Relaxed structures from a DFT study of these cases:
- O in place of one Al atom in the top plane of the Al/Ru-terminated RuAl(110) surface
- O in place of one Al atom 2.1 Å below the Al/Ru-terminated RuAl(110) surface
- O in place of one Al atom 4.2 Å below the Al/Ru-terminated RuAl(110) surface

They can include metastable forms, forms that only their symmetry keeps from distorting, and reference structures, such as a clean host or a free molecule. Many lattices were held, and may come from another functional. Learned potentials proposed many of the starting structures, and made any amorphous part.

A slab (35 Al, 1 O and 36 Ru atoms), relaxed in rev-vdW-DF2 with the first 24 atoms held:
72
Lattice="8.9748 0 0 -2.9916 8.4615 0 0 0 24.1" pbc="T T F"
Ru 4.487 0 5.5
Al 1.994 0.705 5.5
Ru -0.499 1.41 5.5
Al 5.983 2.115 5.5
Ru 3.49 2.821 5.5
Al 0.997 3.526 5.5
Ru -1.496 4.231 5.5
Al 4.986 4.936 5.5
Ru 2.493 5.641 5.5
Al 0 6.346 5.5
Ru -2.493 7.051 5.5
Al 3.989 7.756 5.5
Al 0 0 7.615
Ru 6.482 0.705 7.615
Al 3.989 1.41 7.615
Ru 1.496 2.115 7.615
Al -0.997 2.821 7.615
Ru 5.485 3.526 7.615
Al 2.992 4.231 7.615
Ru 0.499 4.936 7.615
Al -1.994 5.641 7.615
Ru 4.487 6.346 7.615
Al 1.994 7.051 7.615
Ru -0.499 7.756 7.615
Ru 4.488 0 9.726
Al 1.994 0.701 9.71
Ru 8.474 1.412 9.726
Al 5.981 2.124 9.702
Ru 3.489 2.818 9.733
Al 0.999 3.529 9.707
Ru -1.492 4.234 9.725
Al 4.987 4.932 9.703
Ru 2.493 5.643 9.726
Al 0.001 6.349 9.716
Ru -2.491 7.048 9.727
Al 3.992 7.754 9.707
Al 8.973 0.002 11.835
Ru 6.475 0.72 11.8
Ru 1.496 2.117 11.818
Ru 5.478 3.526 11.826
Ru 0.505 4.936 11.833
Al -1.987 5.639 11.846
Ru 4.489 6.329 11.811
Ru -0.498 7.758 11.84
Al 3.993 1.392 11.863
Al -0.999 2.828 11.851
Al 2.984 4.245 11.86
Al 1.993 7.052 11.852
Al 3.996 7.77 13.815
Al 1.997 0.736 13.908
Al 5.985 2.118 13.911
Ru 3.501 2.824 13.934
Al 1.015 3.508 13.905
Al 4.973 4.933 13.933
Al -0.001 6.335 13.927
Ru 8.469 1.41 13.956
Ru -1.484 4.242 13.97
Ru 2.485 5.669 14.008
Ru -2.483 7.061 13.951
Ru 1.502 8.43 14.01
Ru 6.562 0.601 15.938
Ru 4.367 6.536 15.942
Ru 1.527 2.149 16.021
Ru 5.469 3.463 16.034
Al 6.764 5.623 16.015
Al 0.145 0.019 16.06
Al 3.993 1.384 16.052
Al -0.981 2.837 16.073
Al 3.015 4.249 16.057
Ru 0.512 4.996 16.092
Ru -0.393 7.665 16.082
O 0.351 6.435 17.28

A slab (35 Al, 1 O and 36 Ru atoms), relaxed in rev-vdW-DF2 with the first 24 atoms held:
72
Lattice="8.9748 0 0 -2.9916 8.4615 0 0 0 24.1" pbc="T T F"
Ru 4.487 0 5.5
Al 1.994 0.705 5.5
Ru -0.499 1.41 5.5
Al 5.983 2.115 5.5
Ru 3.49 2.821 5.5
Al 0.997 3.526 5.5
Ru -1.496 4.231 5.5
Al 4.986 4.936 5.5
Ru 2.493 5.641 5.5
Al 0 6.346 5.5
Ru -2.493 7.051 5.5
Al 3.989 7.756 5.5
Al 0 0 7.615
Ru 6.482 0.705 7.615
Al 3.989 1.41 7.615
Ru 1.496 2.115 7.615
Al -0.997 2.821 7.615
Ru 5.485 3.526 7.615
Al 2.992 4.231 7.615
Ru 0.499 4.936 7.615
Al -1.994 5.641 7.615
Ru 4.487 6.346 7.615
Al 1.994 7.051 7.615
Ru -0.499 7.756 7.615
Ru 4.489 0.002 9.727
Al 1.992 0.717 9.71
Ru 8.471 1.408 9.729
Al 5.979 2.125 9.708
Ru 3.49 2.823 9.731
Al 1.001 3.516 9.703
Ru -1.491 4.232 9.725
Al 4.991 4.932 9.702
Ru 2.496 5.634 9.72
Al 0.004 6.344 9.711
Ru -2.488 7.056 9.726
Al 3.991 7.749 9.709
Al -0.002 0.011 11.849
Ru 6.475 0.71 11.798
Ru 1.49 2.124 11.848
Ru 5.484 3.539 11.832
Ru 0.512 4.903 11.816
Al -1.982 5.644 11.841
Ru 4.503 6.318 11.821
Al 2.002 7.033 11.827
Ru -0.495 7.774 11.805
Al 3.992 1.407 11.865
Al 7.972 2.817 11.86
Al 2.993 4.237 11.866
Al -0.016 6.334 13.804
Al 4.007 7.766 13.816
Al 2.001 0.702 13.922
Al 5.977 2.119 13.882
Ru -0.504 1.429 13.991
Ru 3.491 2.815 13.96
Al 1.007 3.543 13.981
Ru -1.49 4.256 13.979
Al 4.971 4.93 13.984
Ru 2.485 5.675 13.991
Ru 6.46 7.055 13.958
Ru 1.519 8.405 13.98
Ru 6.594 0.685 15.93
Ru -0.448 7.578 15.95
Al 4.011 1.291 16.043
Ru 5.557 3.361 16.047
Ru 0.677 5.318 16.01
Al 6.755 5.621 16.038
Ru 4.134 6.54 15.994
Ru 1.545 2.039 16.052
Al -0.838 2.973 16.071
Al -2.891 8.403 16.065
Al 3.118 4.016 16.18
O 2.515 5.579 16.887

A slab (35 Al, 1 O and 36 Ru atoms), relaxed in rev-vdW-DF2 with the first 24 atoms held:
72
Lattice="8.9748 0 0 -2.9916 8.4615 0 0 0 24.1" pbc="T T F"
Ru 4.487 0 5.5
Al 1.994 0.705 5.5
Ru -0.499 1.41 5.5
Al 5.983 2.115 5.5
Ru 3.49 2.821 5.5
Al 0.997 3.526 5.5
Ru -1.496 4.231 5.5
Al 4.986 4.936 5.5
Ru 2.493 5.641 5.5
Al 0 6.346 5.5
Ru -2.493 7.051 5.5
Al 3.989 7.756 5.5
Al 0 0 7.615
Ru 6.482 0.705 7.615
Al 3.989 1.41 7.615
Ru 1.496 2.115 7.615
Al -0.997 2.821 7.615
Ru 5.485 3.526 7.615
Al 2.992 4.231 7.615
Ru 0.499 4.936 7.615
Al -1.994 5.641 7.615
Ru 4.487 6.346 7.615
Al 1.994 7.051 7.615
Ru -0.499 7.756 7.615
Ru 4.484 0.004 9.73
Al 1.989 0.714 9.704
Ru 8.468 1.407 9.721
Al 5.978 2.125 9.698
Ru 3.486 2.824 9.739
Al 0.995 3.518 9.706
Ru -1.492 4.232 9.722
Al 4.989 4.931 9.708
Ru 2.493 5.631 9.739
Al 0.004 6.344 9.711
Ru 6.48 7.052 9.72
Al 3.983 7.75 9.709
Al -0.004 0.01 11.823
Ru 6.462 0.725 11.797
Ru 1.502 2.123 11.836
Al 7.976 2.821 11.84
Ru 5.481 3.521 11.828
Ru 0.52 4.918 11.827
Al -1.988 5.634 11.824
Ru 4.486 6.328 11.82
Ru -0.498 7.777 11.802
Al 3.99 1.405 11.888
Al 2.994 4.242 11.904
Al 1.999 7.04 11.859
Al -0.036 6.387 13.806
Al 3.994 7.817 13.797
Al 2.012 0.695 13.92
Al 6 2.131 13.936
Ru -1.468 4.242 13.944
Al 5.007 4.898 13.915
Ru 6.471 7.05 13.925
Ru -0.478 1.42 13.957
Ru 3.484 2.808 13.999
Al 1.008 3.493 13.951
Ru 1.513 8.426 14.02
Ru 2.475 5.678 14.157
Ru 0.501 5.166 15.876
Ru 4.266 6.462 15.861
Ru 6.594 0.592 15.971
Al 6.825 5.66 16.027
Ru -0.491 7.609 16.047
Al -2.966 8.401 15.992
Al 4.214 1.444 16.083
Ru 1.517 2.005 16.1
Al -0.94 2.857 16.067
Ru 5.53 3.549 16.052
Al 3.003 4.149 16.163
O 2.887 0.798 17.116

A slab (35 Al, 1 O and 36 Ru atoms), relaxed in rev-vdW-DF2 with the first 24 atoms held:
72
Lattice="8.9748 0 0 -2.9916 8.4615 0 0 0 24.1" pbc="T T F"
Ru 4.487 0 5.5
Al 1.994 0.705 5.5
Ru -0.499 1.41 5.5
Al 5.983 2.115 5.5
Ru 3.49 2.821 5.5
Al 0.997 3.526 5.5
Ru -1.496 4.231 5.5
Al 4.986 4.936 5.5
Ru 2.493 5.641 5.5
Al 0 6.346 5.5
Ru -2.493 7.051 5.5
Al 3.989 7.756 5.5
Al 0 0 7.615
Ru 6.482 0.705 7.615
Al 3.989 1.41 7.615
Ru 1.496 2.115 7.615
Al -0.997 2.821 7.615
Ru 5.485 3.526 7.615
Al 2.992 4.231 7.615
Ru 0.499 4.936 7.615
Al -1.994 5.641 7.615
Ru 4.487 6.346 7.615
Al 1.994 7.051 7.615
Ru -0.499 7.756 7.615
Al 2.016 0.708 9.699
Ru 8.468 1.425 9.701
Al 5.986 2.104 9.713
Ru 3.487 2.822 9.729
Al 1.001 3.537 9.712
Ru -1.497 4.233 9.716
Al 4.981 4.947 9.715
Al 0.013 6.346 9.709
Ru -2.485 7.033 9.707
Al 3.999 7.758 9.702
Ru 4.5 0.004 9.753
Ru 2.505 5.644 9.75
Al 0.161 0.058 11.653
Ru 1.497 2.133 11.837
Al -1.001 2.828 11.823
Ru 5.469 3.518 11.796
Al 6.981 5.632 11.83
Ru 6.433 0.695 11.871
Al 3.97 1.403 11.873
Al 2.976 4.237 11.874
Ru 0.495 4.94 11.852
Ru 4.445 6.327 11.872
Al 1.968 7.03 11.884
Ru -0.481 7.74 11.855
O 4.927 8.092 12.946
Al 2.005 0.693 13.919
Al 5.939 2.213 13.917
Al 0.988 3.524 13.93
Al 5.017 4.829 13.906
Ru 4.579 0.003 14.045
Ru 8.406 1.398 13.975
Ru 3.442 2.806 13.968
Ru -1.481 4.238 13.955
Al -0.015 6.358 13.961
Ru 6.413 7.022 13.982
Ru 2.557 5.695 14.064
Ru 6.285 0.553 15.83
Ru 4.231 6.348 15.797
Ru 1.333 2.055 16.009
Ru 0.379 4.853 16.035
Ru -0.68 7.742 16.018
Al 3.836 1.41 16.142
Al 7.813 2.738 16.084
Ru 5.382 3.507 16.079
Al 6.841 5.613 16.09
Al 5.828 8.422 16.098
Al 2.865 4.131 16.152
Al 1.724 6.973 16.224

A slab (35 Al, 1 O and 36 Ru atoms), relaxed in rev-vdW-DF2 with the first 24 atoms held:
72
Lattice="8.9748 0 0 -2.9916 8.4615 0 0 0 24.1" pbc="T T F"
Ru 4.487 0 5.5
Al 1.994 0.705 5.5
Ru -0.499 1.41 5.5
Al 5.983 2.115 5.5
Ru 3.49 2.821 5.5
Al 0.997 3.526 5.5
Ru -1.496 4.231 5.5
Al 4.986 4.936 5.5
Ru 2.493 5.641 5.5
Al 0 6.346 5.5
Ru -2.493 7.051 5.5
Al 3.989 7.756 5.5
Al 0 0 7.615
Ru 6.482 0.705 7.615
Al 3.989 1.41 7.615
Ru 1.496 2.115 7.615
Al -0.997 2.821 7.615
Ru 5.485 3.526 7.615
Al 2.992 4.231 7.615
Ru 0.499 4.936 7.615
Al -1.994 5.641 7.615
Ru 4.487 6.346 7.615
Al 1.994 7.051 7.615
Ru -0.499 7.756 7.615
Al 1.996 0.701 9.715
Ru -0.494 1.409 9.727
Al 5.997 2.08 9.719
Ru 3.495 2.819 9.724
Al 0.996 3.533 9.713
Ru 7.474 4.23 9.72
Al 4.977 4.963 9.721
Ru 2.496 5.644 9.719
Al 0 6.344 9.71
Ru -2.489 7.051 9.723
Al 3.991 7.759 9.691
Ru 1.496 8.46 9.717
Al 4.01 1.392 11.822
Ru 1.497 2.12 11.823
Al -0.993 2.83 11.821
Ru 5.488 3.509 11.768
Al 2.993 4.256 11.822
Ru 0.5 4.954 11.846
Al 6.965 5.652 11.835
Al 1.977 7.048 11.825
Al -2.945 8.455 11.844
Ru 6.536 0.627 11.89
Ru 4.469 6.425 11.859
Ru -0.492 7.747 11.854
Al 4.964 4.808 13.814
Ru 4.484 0.006 13.942
Al 1.964 0.689 13.92
Ru 8.416 1.393 13.904
Al 5.947 2.158 13.874
Ru 3.435 2.794 13.895
Al 0.973 3.542 13.903
Ru -1.499 4.242 13.924
Ru 2.514 5.674 13.954
Al -0.035 6.348 13.994
Ru 6.377 7.017 14.017
O 2.868 7.376 15.226
Ru 4.647 6.467 15.653
Ru 6.442 0.806 15.908
Ru 1.491 2.18 15.987
Ru 5.485 3.552 15.996
Al 3.034 4.242 16.041
Ru 0.534 4.857 16.047
Ru -0.616 7.829 16.033
Al -0.029 0.186 16.146
Al 3.93 1.444 16.079
Al 7.959 2.832 16.066
Al -1.897 5.591 16.158
Al 1.616 7.004 16.511

A slab (35 Al, 1 O and 36 Ru atoms), relaxed in rev-vdW-DF2 with the first 24 atoms held:
72
Lattice="8.9748 0 0 -2.9916 8.4615 0 0 0 24.1" pbc="T T F"
Ru 4.487 0 5.5
Al 1.994 0.705 5.5
Ru -0.499 1.41 5.5
Al 5.983 2.115 5.5
Ru 3.49 2.821 5.5
Al 0.997 3.526 5.5
Ru -1.496 4.231 5.5
Al 4.986 4.936 5.5
Ru 2.493 5.641 5.5
Al 0 6.346 5.5
Ru -2.493 7.051 5.5
Al 3.989 7.756 5.5
Al 0 0 7.615
Ru 6.482 0.705 7.615
Al 3.989 1.41 7.615
Ru 1.496 2.115 7.615
Al -0.997 2.821 7.615
Ru 5.485 3.526 7.615
Al 2.992 4.231 7.615
Ru 0.499 4.936 7.615
Al -1.994 5.641 7.615
Ru 4.487 6.346 7.615
Al 1.994 7.051 7.615
Ru -0.499 7.756 7.615
Al 5.132 4.992 9.575
Al 1.975 0.713 9.73
Ru 8.463 1.4 9.728
Al 5.974 2.101 9.717
Al 0.958 3.5 9.694
Ru 7.483 4.216 9.734
Al -0.022 6.332 9.732
Ru -2.493 7.071 9.736
Al 3.975 7.758 9.713
Ru 1.47 8.451 9.715
Ru 3.442 2.804 9.759
Ru 2.438 5.626 9.758
O 3.9 4.559 10.858
Al 8.95 0.01 11.842
Al 7.908 2.791 11.842
Al -1.978 5.623 11.83
Ru -0.545 7.745 11.834
Ru 6.451 0.683 11.851
Al 3.946 1.362 11.851
Ru 1.475 2.195 11.875
Ru 5.414 3.505 11.883
Ru 0.545 4.849 11.865
Ru 4.424 6.326 11.882
Al 1.928 7.056 11.852
Al 1.928 0.669 13.944
Ru 8.419 1.383 13.943
Ru 3.388 2.826 13.885
Ru 7.405 4.201 13.92
Ru 2.417 5.572 13.893
Al -0.074 6.323 13.935
Ru 6.406 7.026 13.916
Ru 1.431 8.436 13.948
Al 5.907 2.087 13.955
Al 0.909 3.496 14.002
Al 4.913 4.912 13.993
Al 3.915 7.723 13.962
Ru 6.442 0.693 16.032
Al 3.939 1.411 16.018
Ru 1.456 2.088 16.046
Ru 5.439 3.502 16.043
Ru 0.451 4.934 16.044
Al 6.927 5.622 16.045
Al 1.963 7.02 16.022
Ru -0.542 7.734 16.033
Al 7.936 2.812 16.056
Al 2.942 4.208 16.054
Ru 4.434 6.324 16.052
Al 5.937 8.43 16.055

A slab (35 Al, 1 O and 36 Ru atoms), relaxed in rev-vdW-DF2 with the first 24 atoms held:
72
Lattice="8.9748 0 0 -2.9916 8.4615 0 0 0 24.1" pbc="T T F"
Ru 4.487 0 5.5
Al 1.994 0.705 5.5
Ru -0.499 1.41 5.5
Al 5.983 2.115 5.5
Ru 3.49 2.821 5.5
Al 0.997 3.526 5.5
Ru -1.496 4.231 5.5
Al 4.986 4.936 5.5
Ru 2.493 5.641 5.5
Al 0 6.346 5.5
Ru -2.493 7.051 5.5
Al 3.989 7.756 5.5
Al 0 0 7.615
Ru 6.482 0.705 7.615
Al 3.989 1.41 7.615
Ru 1.496 2.115 7.615
Al -0.997 2.821 7.615
Ru 5.485 3.526 7.615
Al 2.992 4.231 7.615
Ru 0.499 4.936 7.615
Al -1.994 5.641 7.615
Ru 4.487 6.346 7.615
Al 1.994 7.051 7.615
Ru -0.499 7.756 7.615
Al 2.001 0.696 9.712
Ru -0.484 1.41 9.736
Al 5.994 2.103 9.71
Ru 3.474 2.865 9.717
Al 0.969 3.539 9.693
Ru 7.465 4.231 9.73
Al 4.992 4.961 9.697
Al -0.006 6.342 9.705
Ru -2.493 7.054 9.72
Al 3.994 7.762 9.705
Ru 1.502 8.447 9.694
Ru 2.498 5.622 9.768
Ru 6.509 0.696 11.826
Al 4.07 1.187 11.827
Ru 1.478 2.165 11.843
Al 7.961 2.834 11.822
O 3.452 2.913 11.845
Ru 5.464 3.573 11.843
Ru 0.564 4.935 11.824
Al -1.982 5.641 11.825
Ru 4.448 6.313 11.827
Al 1.999 7.053 11.824
Ru -0.51 7.733 11.826
Al -2.982 8.447 11.828
Al 2.008 0.679 13.933
Ru -0.467 1.416 13.908
Al 6.002 2.079 13.932
Ru 3.475 2.866 13.949
Al 0.964 3.562 13.948
Ru 7.447 4.221 13.906
Al 4.983 4.977 13.949
Ru 2.501 5.622 13.855
Al -0.005 6.332 13.934
Ru -2.489 7.051 13.926
Al 3.999 7.765 13.936
Ru 1.503 8.44 13.955
Al 0.025 0.013 16.037
Ru 6.497 0.689 16.038
Al 3.998 1.381 16.047
Ru 1.541 2.141 15.994
Al 7.974 2.814 16.025
Ru 5.447 3.506 15.988
Al 2.979 4.29 16.045
Ru 0.479 4.935 16.038
Al 6.966 5.626 16.039
Ru 4.495 6.367 16.036
Al 2.007 7.01 16.02
Ru -0.493 7.733 16.029
